Relaxed structures: Cmcm Hf3AlN(001) on Pnma SrZrO3(001)

5 cells of Hf3AlN(001) on 2 of SrZrO3(001), with [5-10] along [110]; the film is strained by +2.9% and −0.4% in the plane and −0.5% along its normal. The learned potential PET-MAD placed the film on the substrate, for up to three pairs of terminations. DFT then relaxed up to 6 Å on each side of the interface, with the rest of the substrate held and the rest of the film rigid, and the same atoms of each slab alone.

The interface (15 Al, 45 Hf, 15 N, 84 O, 28 Sr and 28 Zr atoms), relaxed in r2SCAN+rVV10:
215
Lattice="5.8258 8.203 0 -5.8258 8.203 0 0 0 46.08" pbc="T T F"
O 1.92 4.051 6.825
O -3.907 8.257 6.826
O 1.919 8.257 6.826
O 1.92 12.254 6.825
O -0.218 6.154 7.329
O -0.218 14.357 7.329
Sr -2.771 6.155 7.537
Sr 3.055 6.155 7.537
Sr -2.743 10.257 7.7
Sr 3.083 10.257 7.7
O -0.179 2.052 7.774
Zr 0.242 4.15 7.768
Zr -5.584 8.158 7.768
Zr 0.242 8.158 7.768
O -0.179 10.255 7.774
Zr 0.242 12.353 7.768
O -1.699 4.293 8.921
O -1.698 8.012 8.922
O 4.128 8.012 8.922
O -1.699 12.496 8.921
O 1.122 4.355 9.522
O -4.703 7.947 9.519
O 1.123 7.947 9.519
O 1.122 12.558 9.522
O -3.087 10.255 10.193
O 2.739 10.255 10.193
Zr -2.876 4.094 10.593
Sr -0.196 6.154 10.626
Zr -2.876 8.211 10.593
Zr 2.95 8.211 10.593
Zr -2.876 12.297 10.593
Sr -0.196 14.357 10.626
Sr 0.184 2.052 10.654
Sr 0.183 10.255 10.654
O -2.793 6.153 11.002
O 3.033 6.153 11.002
O -1.238 3.789 11.845
O -1.238 8.516 11.845
O 4.588 8.516 11.845
O -1.238 11.992 11.845
O 1.675 3.789 12.281
O -4.151 8.516 12.281
O 1.675 8.516 12.281
O 1.675 11.992 12.281
O 0.107 6.152 13.088
O 0.107 14.355 13.088
Zr 0 0 13.509
Zr 0 4.102 13.509
Sr -3.091 6.152 13.544
Sr 2.735 6.152 13.544
Zr 0 8.203 13.509
Sr -2.735 10.254 13.473
Sr 3.091 10.254 13.473
Zr 0 12.305 13.509
O -0.107 2.051 13.929
O -0.107 10.254 13.929
O -1.675 4.414 14.736
O -1.675 7.89 14.736
O 4.151 7.89 14.736
O -1.675 12.617 14.736
O 1.238 4.414 15.172
O -4.588 7.89 15.172
O 1.238 7.89 15.172
O 1.238 12.617 15.172
O -3.02 10.254 15.979
O 2.806 10.254 15.979
Sr 0.178 2.051 16.436
Zr -2.913 4.101 16.4
Zr 2.913 4.102 16.4
Sr -0.178 6.152 16.364
Zr -2.913 8.203 16.4
Zr 2.913 8.203 16.4
Sr 0.178 10.254 16.436
Sr -0.178 14.355 16.364
O -2.806 6.152 16.82
O 3.02 6.152 16.82
O -1.238 3.789 17.627
O -1.238 8.516 17.627
O 4.588 8.516 17.627
O -1.238 11.992 17.627
O 1.675 3.789 18.063
O -4.151 8.516 18.063
O 1.675 8.516 18.063
O 1.675 11.992 18.063
O 0.107 6.152 18.87
O 0.107 14.355 18.87
Zr 0 0 19.291
Zr 0 4.102 19.291
Sr -3.091 6.152 19.326
Sr 2.735 6.152 19.326
Zr 0 8.203 19.291
Sr -2.735 10.254 19.255
Sr 3.091 10.254 19.255
Zr 0 12.305 19.291
O -0.107 2.051 19.711
O -0.107 10.254 19.711
O -1.675 4.414 20.518
O -1.675 7.89 20.518
O 4.151 7.89 20.518
O -1.675 12.617 20.518
O 1.252 4.362 20.953
O -4.574 7.942 20.953
O 1.243 7.9 20.961
O 1.243 12.607 20.961
O -2.886 10.253 21.775
O 2.675 10.253 21.871
Sr -0.197 6.137 22.092
Sr -0.197 14.369 22.092
Sr 0.25 2.05 22.174
Zr -2.919 4.112 22.205
Zr -2.906 8.204 22.198
Zr 2.907 8.192 22.205
Sr 0.041 10.253 22.179
Zr -2.906 12.303 22.198
O 3.015 6.136 22.541
O -2.811 6.167 22.541
O -1.16 3.731 23.337
O -1.121 8.303 23.284
O 4.666 8.572 23.337
O -1.121 12.203 23.284
O 1.706 3.713 23.912
O -4.12 8.59 23.912
O 1.915 8.256 24.016
O 1.915 12.25 24.016
O 0.206 6.097 24.544
O 0.206 14.409 24.544
O 0.188 10.253 24.788
Zr 0.059 8.179 24.943
Zr 0.059 12.327 24.943
Zr -0.091 4.109 25.029
Zr 5.734 8.193 25.029
Sr 2.763 5.962 25.077
Sr -3.063 6.34 25.077
Sr 2.866 10.253 25.055
Sr -2.864 10.252 25.348
O -0.606 2.049 25.749
O -1.634 8.219 26.097
O -1.634 12.286 26.097
O -1.622 4.736 26.182
O 4.204 7.566 26.182
Hf -0.725 2.048 27.894
Al 1.442 3.922 27.901
Al -4.384 8.377 27.901
Hf -1.088 5.284 28.028
Al 1.308 7.027 27.992
Hf 4.738 7.016 28.028
Hf -1.145 8.517 28.027
Al 1.251 10.25 28.048
Hf -1.145 11.986 28.027
Al 1.308 13.476 27.992
Hf -3.08 10.251 29.753
Hf 2.801 5.385 29.879
Hf -3.025 6.915 29.879
Hf 2.836 8.653 29.86
Hf 2.835 11.849 29.859
N -1.526 5.305 30.238
N 4.3 6.994 30.238
N -1.577 8.615 30.235
N 4.335 10.251 30.181
N -1.577 11.887 30.235
Hf -0.038 0.409 30.52
Hf -0.038 3.687 30.52
Hf -0.08 6.98 30.569
Hf -0.102 10.251 30.564
Hf -0.08 13.522 30.569
Al 1.418 2.048 32.374
Hf -2.034 5.317 32.416
Al 1.415 5.339 32.4
Al -4.41 6.959 32.4
Hf 3.792 6.982 32.416
Hf -2.071 8.608 32.406
Al 1.436 8.623 32.391
Hf 3.819 10.251 32.41
Hf -2.071 11.894 32.406
Al 1.436 11.879 32.39
Hf -0.047 0.407 34.234
Hf -0.047 3.688 34.234
Hf -0.047 6.97 34.234
Hf -0.047 10.251 34.234
Hf -0.047 13.532 34.234
N -1.529 5.329 34.604
N 4.297 6.969 34.604
N -1.529 8.61 34.604
N 4.297 10.25 34.604
N -1.529 11.891 34.604
Hf 2.812 5.33 34.956
Hf -3.013 6.971 34.956
Hf 2.812 8.612 34.956
Hf -3.013 10.252 34.956
Hf 2.812 11.893 34.956
Hf -1.065 2.048 36.797
Al 1.343 3.688 36.81
Hf -1.065 5.33 36.797
Al 1.343 6.969 36.81
Hf 4.761 6.97 36.797
Al -4.483 8.61 36.81
Hf -1.065 8.611 36.797
Al 1.343 10.25 36.81
Hf -1.065 11.892 36.797
Al 1.343 13.532 36.81
Hf 2.838 5.331 38.672
Hf -2.988 6.972 38.672
Hf 2.838 8.612 38.672
Hf -2.988 10.253 38.672
Hf 2.838 11.893 38.672
N -1.484 5.33 39.113
N 4.342 6.971 39.113
N -1.484 8.611 39.113
N 4.342 10.252 39.113
N -1.484 11.893 39.113
Hf -0.031 0.404 39.264
Hf -0.031 3.685 39.264
Hf -0.031 6.966 39.264
Hf -0.031 10.247 39.264
Hf -0.031 13.528 39.264

The strained slab of Cmcm Hf3AlN(001) alone (15 Al, 45 Hf and 15 N atoms), relaxed in r2SCAN+rVV10:
75
Lattice="5.8258 8.203 0 -5.8258 8.203 0 0 0 25.6" pbc="T T F"
Al 1.256 3.683 7.126
Al 1.256 6.964 7.126
Al -4.57 8.604 7.126
Al 1.256 10.245 7.126
Al 1.256 13.526 7.126
Hf -1.143 2.042 7.334
Hf -1.143 5.323 7.334
Hf 4.683 6.964 7.334
Hf -1.143 8.604 7.334
Hf -1.143 11.885 7.334
Hf 2.719 5.323 9.028
Hf -3.106 6.964 9.028
Hf 2.719 8.604 9.028
Hf -3.107 10.245 9.028
Hf 2.719 11.885 9.028
N -1.582 5.323 9.439
N 4.244 6.964 9.439
N -1.582 8.604 9.439
N 4.244 10.245 9.439
N -1.582 11.885 9.439
Hf -0.1 0.401 9.801
Hf -0.1 3.682 9.801
Hf -0.1 6.964 9.801
Hf -0.1 10.245 9.801
Hf -0.1 13.526 9.801
Al 1.396 2.042 11.612
Hf -2.08 5.323 11.611
Al 1.396 5.323 11.612
Al -4.43 6.963 11.612
Hf 3.745 6.964 11.611
Hf -2.08 8.604 11.611
Al 1.396 8.604 11.612
Hf 3.745 10.245 11.611
Hf -2.08 11.885 11.611
Al 1.396 11.885 11.612
Hf -0.101 0.401 13.44
Hf -0.101 3.682 13.44
Hf -0.101 6.963 13.44
Hf -0.101 10.245 13.44
Hf -0.101 13.526 13.44
N -1.583 5.322 13.809
N 4.242 6.963 13.809
N -1.583 8.604 13.809
N 4.242 10.244 13.809
N -1.583 11.885 13.809
Hf 2.758 5.324 14.162
Hf -3.068 6.965 14.162
Hf 2.758 8.605 14.162
Hf -3.068 10.246 14.162
Hf 2.758 11.887 14.162
Hf -1.119 2.042 16.002
Al 1.289 3.682 16.015
Hf -1.119 5.323 16.002
Al 1.289 6.963 16.015
Hf 4.707 6.964 16.002
Al -4.537 8.604 16.015
Hf -1.119 8.605 16.002
Al 1.289 10.244 16.015
Hf -1.119 11.886 16.002
Al 1.289 13.525 16.015
Hf 2.784 5.325 17.877
Hf -3.042 6.965 17.877
Hf 2.784 8.606 17.877
Hf -3.042 10.247 17.877
Hf 2.784 11.887 17.877
N -1.538 5.324 18.318
N 4.288 6.965 18.318
N -1.538 8.605 18.318
N 4.288 10.246 18.318
N -1.538 11.886 18.318
Hf -0.085 0.397 18.469
Hf -0.085 3.679 18.469
Hf -0.085 6.96 18.469
Hf -0.085 10.241 18.469
Hf -0.085 13.522 18.469

The interface (15 Al, 45 Hf, 15 N, 84 O, 28 Sr and 28 Zr atoms), relaxed in r2SCAN+rVV10:
215
Lattice="5.8258 8.203 0 -5.8258 8.203 0 0 0 46.08" pbc="T T F"
O 1.92 4.051 6.77
O -3.907 8.257 6.77
O 1.919 8.257 6.77
O 1.92 12.254 6.77
O -0.218 6.154 7.273
O -0.218 14.357 7.273
Sr -2.771 6.155 7.482
Sr 3.055 6.155 7.482
Sr -2.743 10.257 7.644
Sr 3.083 10.257 7.644
O -0.179 2.052 7.718
Zr 0.242 4.15 7.713
Zr -5.584 8.158 7.712
Zr 0.242 8.158 7.712
O -0.179 10.255 7.718
Zr 0.242 12.353 7.713
O -1.699 4.293 8.865
O -1.698 8.012 8.866
O 4.128 8.012 8.866
O -1.699 12.496 8.865
O 1.122 4.355 9.467
O -4.703 7.947 9.464
O 1.123 7.947 9.464
O 1.122 12.558 9.467
O -3.087 10.255 10.137
O 2.739 10.255 10.137
Zr -2.876 4.094 10.538
Zr -2.876 8.211 10.537
Zr 2.95 8.211 10.537
Zr -2.876 12.297 10.538
Sr 0.184 2.052 10.598
Sr -0.196 6.154 10.571
Sr 0.183 10.255 10.598
Sr -0.196 14.357 10.571
O -2.793 6.153 10.947
O 3.033 6.153 10.947
O -1.238 3.789 11.79
O -1.238 8.516 11.79
O 4.588 8.516 11.79
O -1.238 11.992 11.79
O 1.675 3.789 12.226
O -4.151 8.516 12.226
O 1.675 8.516 12.226
O 1.675 11.992 12.226
O 0.107 6.152 13.033
O 0.107 14.355 13.033
Sr -2.735 10.254 13.418
Sr 3.091 10.254 13.418
Zr 0 0 13.453
Zr 0 4.102 13.453
Sr -3.091 6.152 13.489
Sr 2.735 6.152 13.489
Zr 0 8.203 13.453
Zr 0 12.305 13.453
O -0.107 2.051 13.874
O -0.107 10.254 13.874
O -1.675 4.414 14.681
O -1.675 7.89 14.681
O 4.151 7.89 14.681
O -1.675 12.617 14.681
O 1.238 4.414 15.117
O -4.588 7.89 15.117
O 1.238 7.89 15.117
O 1.238 12.617 15.117
O -3.02 10.254 15.924
O 2.806 10.254 15.924
Zr -2.913 4.101 16.345
Zr 2.913 4.102 16.345
Sr -0.178 6.152 16.309
Zr -2.913 8.203 16.345
Zr 2.913 8.203 16.345
Sr -0.178 14.355 16.309
Sr 0.178 2.051 16.38
Sr 0.178 10.254 16.38
O -2.806 6.152 16.765
O 3.02 6.152 16.765
O -1.238 3.789 17.572
O -1.238 8.516 17.572
O 4.588 8.516 17.572
O -1.238 11.992 17.572
O 1.675 3.789 18.008
O -4.151 8.516 18.008
O 1.675 8.516 18.008
O 1.675 11.992 18.008
O 0.107 6.152 18.815
O 0.107 14.355 18.815
Zr 0 0 19.235
Zr 0 4.102 19.235
Zr 0 8.203 19.235
Sr -2.735 10.254 19.2
Sr 3.091 10.254 19.2
Zr 0 12.305 19.235
Sr -3.091 6.152 19.271
Sr 2.735 6.152 19.271
O -0.107 2.051 19.656
O -0.107 10.254 19.656
O -1.675 4.414 20.463
O -1.675 7.89 20.463
O 4.151 7.89 20.463
O -1.675 12.617 20.463
O 1.258 4.364 20.904
O -4.568 7.94 20.904
O 1.252 7.891 20.898
O 1.252 12.617 20.898
O -2.901 10.254 21.712
O 2.655 10.254 21.88
Sr -0.191 6.147 22.039
Sr -0.191 14.362 22.039
Sr 0.261 2.051 22.11
Sr 0.055 10.254 22.098
Zr -2.928 4.139 22.15
Zr -2.901 8.215 22.158
Zr 2.898 8.166 22.151
Zr -2.902 12.293 22.158
O 3.044 6.12 22.511
O -2.783 6.185 22.511
O -1.075 8.321 23.186
O -1.075 12.187 23.185
O -1.17 3.702 23.267
O 4.655 8.603 23.268
O 1.695 3.727 23.877
O -4.131 8.579 23.877
O 1.925 8.204 23.961
O 1.926 12.305 23.962
O 0.218 6.117 24.515
O 0.218 14.391 24.515
O 0.35 10.254 24.734
Sr 2.881 10.254 24.825
Zr 0.043 8.217 24.864
Zr 0.043 12.292 24.863
Zr -0.145 4.138 24.95
Zr 5.682 8.168 24.951
Sr 2.701 5.902 25.079
Sr -3.124 6.404 25.079
Sr -3.169 10.255 25.518
O -0.619 2.052 25.711
O -1.659 4.801 26.029
O 4.166 7.505 26.028
O -1.66 8.363 25.953
O -1.659 12.147 25.953
Hf -1.098 2.053 27.806
Hf -1.338 8.53 27.945
Hf -1.338 11.98 27.945
Hf -1.277 5.239 27.958
Hf 4.549 7.069 27.958
N -2.753 10.255 28.202
N 3.079 5.434 28.286
N -2.747 6.873 28.286
N 3.148 8.691 28.367
N 3.147 11.82 28.367
Hf 1.605 3.739 28.691
Hf 1.62 7.026 28.694
Hf -4.221 8.569 28.69
Hf 1.685 10.255 28.703
Hf 1.62 13.485 28.695
Al 0.138 2.052 30.474
Hf 3.57 5.346 30.544
Al 0.126 5.358 30.507
Hf -2.256 6.963 30.545
Al 0.088 8.629 30.505
Hf -2.27 10.255 30.517
Al 0.088 11.882 30.505
Al 0.126 15.153 30.507
Hf -2.202 3.679 30.564
Hf 3.624 8.629 30.564
Hf 1.563 3.695 32.331
Hf 1.566 6.987 32.327
Hf -4.263 8.613 32.331
Hf 1.567 10.255 32.318
Hf 1.566 13.524 32.327
N 3.055 5.333 32.715
N -2.771 6.974 32.715
N 3.055 8.614 32.715
N -2.771 10.255 32.715
N 3.055 11.896 32.715
Hf -1.289 2.053 33.089
Hf -1.289 5.334 33.089
Hf 4.537 6.975 33.089
Hf -1.289 8.615 33.089
Hf -1.289 11.896 33.089
Al 0.218 0.413 34.895
Al 0.218 3.694 34.895
Hf 2.575 5.336 34.909
Hf -3.251 6.977 34.909
Al 0.218 6.975 34.895
Hf 2.575 8.617 34.909
Hf -3.251 10.258 34.909
Al 0.218 10.257 34.895
Hf 2.575 11.898 34.909
Al 0.218 13.538 34.895
Hf -1.278 2.055 36.721
Hf -1.278 5.336 36.721
Hf 4.548 6.976 36.721
Hf -1.278 8.617 36.721
Hf -1.278 11.898 36.721
N 3.074 5.336 37.065
N -2.752 6.977 37.065
N 3.074 8.618 37.065
N -2.752 10.258 37.065
N 3.074 11.899 37.065
Hf 1.569 3.695 37.47
Hf 1.569 6.976 37.47
Hf -4.257 8.617 37.47
Hf 1.569 10.258 37.47
Hf 1.569 13.539 37.47
Hf -2.266 3.693 39.185
Hf 3.56 5.334 39.185
Hf -2.266 6.974 39.185
Hf 3.56 8.615 39.185
Hf -2.266 10.255 39.185
Al 0.147 2.051 39.387
Al 0.147 5.332 39.387
Al 0.147 8.614 39.387
Al 0.147 11.895 39.387
Al 0.147 15.176 39.387

The strained slab of Cmcm Hf3AlN(001) alone (15 Al, 45 Hf and 15 N atoms), relaxed in r2SCAN+rVV10:
75
Lattice="5.8258 8.203 0 -5.8258 8.203 0 0 0 25.6" pbc="T T F"
Hf -1.368 2.056 7.129
Hf -1.368 5.337 7.129
Hf 4.458 6.978 7.129
Hf -1.368 8.619 7.129
Hf -1.368 11.9 7.129
N 2.994 5.337 7.289
N -2.832 6.978 7.289
N 2.994 8.618 7.289
N -2.832 10.259 7.289
N 2.994 11.9 7.289
Hf 1.511 3.697 7.755
Hf 1.511 6.979 7.755
Hf -4.315 8.619 7.755
Hf 1.511 10.26 7.755
Hf 1.511 13.541 7.755
Al 0.014 2.056 9.584
Hf -2.359 3.697 9.601
Al 0.014 5.337 9.584
Hf 3.467 5.338 9.601
Hf -2.359 6.978 9.601
Al 0.014 8.618 9.584
Hf 3.467 8.619 9.601
Hf -2.359 10.259 9.601
Al 0.014 11.9 9.584
Al 0.014 15.181 9.584
Hf 1.459 3.696 11.421
Hf 1.459 6.978 11.421
Hf -4.367 8.618 11.421
Hf 1.459 10.259 11.421
Hf 1.459 13.54 11.421
N 2.948 5.337 11.794
N -2.878 6.977 11.794
N 2.948 8.618 11.794
N -2.878 10.258 11.794
N 2.948 11.899 11.794
Hf -1.396 2.056 12.168
Hf -1.396 5.338 12.168
Hf 4.43 6.978 12.168
Hf -1.396 8.619 12.168
Hf -1.396 11.9 12.168
Al 0.112 0.416 13.974
Al 0.112 3.698 13.974
Hf 2.468 5.34 13.988
Hf -3.358 6.98 13.988
Al 0.111 6.979 13.974
Hf 2.468 8.621 13.988
Hf -3.358 10.261 13.988
Al 0.111 10.26 13.974
Hf 2.468 11.902 13.988
Al 0.111 13.541 13.974
Hf -1.385 2.058 15.8
Hf -1.385 5.339 15.8
Hf 4.441 6.98 15.8
Hf -1.385 8.62 15.8
Hf -1.385 11.902 15.8
N 2.967 5.34 16.144
N -2.859 6.981 16.144
N 2.967 8.621 16.144
N -2.859 10.262 16.144
N 2.967 11.902 16.144
Hf 1.462 3.699 16.549
Hf 1.462 6.98 16.549
Hf -4.364 8.62 16.549
Hf 1.462 10.261 16.549
Hf 1.462 13.542 16.549
Hf -2.373 3.696 18.264
Hf 3.453 5.337 18.264
Hf -2.373 6.978 18.264
Hf 3.453 8.618 18.264
Hf -2.373 10.259 18.264
Al 0.04 2.055 18.466
Al 0.04 5.336 18.466
Al 0.04 8.617 18.466
Al 0.04 11.898 18.466
Al 0.04 15.18 18.466

The interface (15 Al, 45 Hf, 15 N, 84 O, 28 Sr and 28 Zr atoms), relaxed in r2SCAN+rVV10:
215
Lattice="5.8258 8.203 0 -5.8258 8.203 0 0 0 46.08" pbc="T T F"
O -1.972 8.261 6.742
O 3.853 8.261 6.742
O 1.856 3.995 6.866
O 1.856 12.198 6.866
O 0.119 6.17 7.418
O 0.119 14.373 7.418
Sr -3.032 6.202 7.7
Sr 2.794 6.202 7.7
Zr -0.329 8.143 7.767
Zr 5.497 8.143 7.767
Sr -2.874 10.295 7.792
Sr 2.951 10.295 7.792
Zr 0.204 4.144 7.856
Zr 0.204 12.347 7.856
O -0.135 2.047 7.98
O -0.135 10.25 7.98
O -1.741 4.371 8.942
O -1.741 12.574 8.942
O -4.378 8.005 9.206
O 1.447 8.005 9.206
O -1.43 7.757 9.332
O 4.395 7.757 9.332
O 1.12 4.295 9.602
O 1.12 12.498 9.602
O -2.972 10.253 10.297
O 2.854 10.253 10.297
Sr 0.147 2.05 10.691
Zr -2.868 4.105 10.682
Sr -0.083 6.191 10.697
Zr -2.936 8.201 10.696
Zr 2.89 8.201 10.696
Sr 0.147 10.253 10.691
Zr -2.868 12.308 10.682
Sr -0.083 14.394 10.697
O -2.919 6.142 11.117
O 2.907 6.142 11.117
O -1.238 3.789 11.927
O -1.238 8.516 11.927
O 4.588 8.516 11.927
O -1.238 11.992 11.927
O 1.675 3.789 12.363
O -4.151 8.516 12.363
O 1.675 8.516 12.363
O 1.675 11.992 12.363
O 0.107 6.152 13.17
O 0.107 14.355 13.17
Zr 0 0 13.591
Zr 0 4.102 13.591
Sr -3.091 6.152 13.626
Sr 2.735 6.152 13.626
Zr 0 8.203 13.591
Sr -2.735 10.254 13.555
Sr 3.091 10.254 13.555
Zr 0 12.305 13.591
O -0.107 2.051 14.011
O -0.107 10.254 14.011
O -1.675 4.414 14.818
O -1.675 7.89 14.818
O 4.151 7.89 14.818
O -1.675 12.617 14.818
O 1.238 4.414 15.254
O -4.588 7.89 15.254
O 1.238 7.89 15.254
O 1.238 12.617 15.254
O -3.02 10.254 16.061
O 2.806 10.254 16.061
Sr -0.178 6.152 16.446
Sr -0.178 14.355 16.446
Sr 0.178 2.051 16.517
Zr -2.913 4.101 16.482
Zr 2.913 4.102 16.482
Zr -2.913 8.203 16.482
Zr 2.913 8.203 16.482
Sr 0.178 10.254 16.517
O -2.806 6.152 16.902
O 3.02 6.152 16.902
O -1.238 3.789 17.709
O -1.238 8.516 17.709
O 4.588 8.516 17.709
O -1.238 11.992 17.709
O 1.675 3.789 18.145
O -4.151 8.516 18.145
O 1.675 8.516 18.145
O 1.675 11.992 18.145
O 0.107 6.152 18.952
O 0.107 14.355 18.952
Sr -2.735 10.254 19.337
Sr 3.091 10.254 19.337
Zr 0 0 19.373
Zr 0 4.102 19.373
Sr -3.091 6.152 19.408
Sr 2.735 6.152 19.408
Zr 0 8.203 19.373
Zr 0 12.305 19.373
O -0.107 2.051 19.793
O -0.107 10.254 19.793
O -1.675 4.414 20.6
O -1.675 7.89 20.6
O 4.151 7.89 20.6
O -1.675 12.617 20.6
O 1.247 4.422 21.04
O 1.255 7.925 21.035
O 1.242 12.56 21.034
O -4.593 7.911 21.054
O 2.93 10.239 21.874
O -3.176 10.268 21.987
Sr -0.21 6.171 22.207
Sr 0.259 10.261 22.239
Sr -0.185 14.342 22.184
Sr 0.037 2.045 22.258
Zr -2.905 4.104 22.272
Zr 2.914 4.132 22.285
Zr -2.917 8.2 22.299
Zr 2.933 8.178 22.275
O -2.821 6.137 22.621
O 3.054 6.168 22.635
O -1.159 3.945 23.376
O 4.701 8.312 23.41
O -1.152 8.568 23.355
O -1.168 11.918 23.452
O 1.691 8.51 23.995
O 1.735 11.871 23.985
O 1.863 4.175 24.076
O -3.815 8.275 24.168
O 0.321 14.283 24.601
O -0.221 6.206 24.741
O 0.207 2.046 24.835
Zr 0.053 4.129 25.041
Zr -5.678 8.152 25.046
Zr -0.107 8.285 25.086
Sr -2.963 10.396 25.125
Zr -0.016 12.315 25.104
Sr -2.9 5.959 25.188
Sr 3.183 10.203 25.207
Sr 2.72 6.39 25.294
O -0.597 10.194 25.819
O -1.601 3.955 26.217
O 4.264 8.207 26.203
O -1.561 12.949 26.228
O 1.024 7.751 26.72
Al 1.559 4.826 28.016
Al -4.359 6.881 28.039
Hf -0.76 10.181 28.016
Al 1.55 11.903 27.99
Hf -1.002 3.638 28.112
Hf -0.599 6.855 28.094
Hf 4.854 8.441 28.117
Al -4.398 10.136 28.126
Hf -0.966 13.347 28.102
Al 1.673 8.601 28.152
Hf -2.834 5.262 29.909
Hf 2.967 6.804 29.949
Hf -2.82 8.49 29.903
Hf 2.973 10.177 29.909
Hf -2.812 11.693 29.969
N -1.323 6.866 30.242
N -1.353 3.573 30.326
N 4.445 8.485 30.333
N -1.308 10.104 30.255
N -1.363 13.39 30.32
Hf 0.13 5.21 30.603
Hf 0.158 8.489 30.591
Hf 0.128 11.768 30.612
Hf 0.116 15.05 30.626
Hf 0.094 1.91 30.67
Al 1.613 3.549 32.477
Hf -1.867 3.578 32.485
Al 1.598 6.831 32.476
Hf -1.823 6.856 32.467
Al -4.19 8.48 32.462
Hf 3.937 8.477 32.493
Hf -1.82 10.106 32.478
Al 1.605 10.139 32.467
Hf -1.857 13.401 32.492
Al 1.616 13.421 32.463
Hf 0.141 1.92 34.31
Hf 0.141 5.202 34.31
Hf 0.141 8.483 34.31
Hf 0.141 11.764 34.31
Hf 0.141 15.045 34.31
N -1.341 3.561 34.679
N -1.341 6.842 34.679
N 4.485 8.482 34.679
N -1.341 10.123 34.679
N -1.341 13.404 34.679
Hf -2.825 5.203 35.032
Hf 3.001 6.844 35.032
Hf -2.825 8.484 35.032
Hf 3.001 10.125 35.032
Hf -2.825 11.765 35.032
Hf -0.877 3.562 36.872
Al 1.531 5.201 36.885
Al -4.295 6.842 36.885
Hf -0.877 6.843 36.872
Al 1.531 8.482 36.885
Hf 4.949 8.483 36.872
Al -4.295 10.123 36.885
Hf -0.877 10.124 36.872
Al 1.531 11.764 36.885
Hf -0.877 13.405 36.872
Hf -2.799 5.204 38.747
Hf 3.026 6.844 38.747
Hf -2.799 8.485 38.747
Hf 3.026 10.126 38.747
Hf -2.799 11.766 38.747
N -1.296 3.562 39.188
N -1.296 6.844 39.188
N 4.53 8.484 39.188
N -1.296 10.125 39.188
N -1.296 13.406 39.188
Hf 0.158 1.917 39.339
Hf 0.158 5.198 39.339
Hf 0.158 8.479 39.339
Hf 0.158 11.76 39.339
Hf 0.158 15.042 39.339
